Relaxed point defects in Hf2NbC2 (C2/c)

Each is one defect in a periodic cell, named by the atoms that it adds and removes. Nearby atoms may have rearranged, and its site needn't be the most stable one. Unless it was free, the lattice is the bulk crystal's, which may come from another functional.

Al in place of one C atom (AlC23Hf24Nb12), relaxed in r2SCAN:
60
Lattice="-3.4633 0 10.5412 -10.0622 -4.9117 5.2616 20.1245 0 -10.5232" pbc="T T T"
Hf 13.391 -0.705 -6.675
C 16.978 -0.836 -5.267
Al 11.387 -0.891 -5.19
Hf 9.654 -4.116 -3.957
Nb 15.177 -0.63 -3.964
Hf 12.577 -2.564 -3.826
Nb 9.459 -0.562 -3.814
C 7.791 -4.082 -2.636
C 7.77 -0.8 -2.584
C 13.423 -0.834 -2.594
Nb 6.009 -4.298 -1.322
Hf 3.21 -2.486 -1.323
Hf 8.721 -2.472 -1.28
Hf 5.959 -0.718 -1.303
Hf 11.525 -0.739 -1.335
C 4.215 -4.09 -0.009
C 4.126 -0.824 0.003
C 9.688 -0.821 0.009
C 15.258 -0.796 0.025
Hf 7.901 -4.211 1.302
Hf -0.437 -2.418 1.321
Hf 5.162 -2.436 1.277
Hf 10.673 -2.436 1.304
Nb 2.339 -0.64 1.325
Nb 7.9 -0.616 1.331
Nb 13.469 -0.589 1.318
Hf 2.446 -3.995 1.459
C 6.042 -4.135 2.601
C 0.548 -0.8 2.635
C 6.093 -0.837 2.616
C 11.698 -0.814 2.605
C 0.476 -4.061 2.664
Hf 7.015 -2.6 3.787
Nb 4.26 -4.314 3.946
Hf -4.074 -2.478 3.947
Hf -1.298 -0.723 3.935
Nb -6.863 -4.302 3.952
Nb -1.321 -4.275 3.993
Hf 1.441 -2.471 3.997
Hf 4.284 -0.77 3.989
C -8.634 -4.117 5.254
C -3.107 -4.089 5.266
C 2.474 -4.085 5.267
C 2.401 -0.825 5.284
Hf -4.93 -4.202 6.593
Hf 0.616 -4.174 6.56
Hf -2.151 -2.439 6.563
Hf 3.34 -2.423 6.624
Nb 0.606 -0.611 6.597
C -1.227 -4.082 7.888
C -1.174 -0.829 7.896
C -6.762 -4.15 7.952
Nb -3.118 -4.176 9.097
Nb -8.578 -4.315 9.234
Hf -3.025 -0.764 9.22
Hf -5.81 -2.484 9.256
C -10.378 -4.089 10.524
C -4.847 -4.079 10.559
Hf -6.72 -4.151 11.857
C -8.543 -4.083 13.179
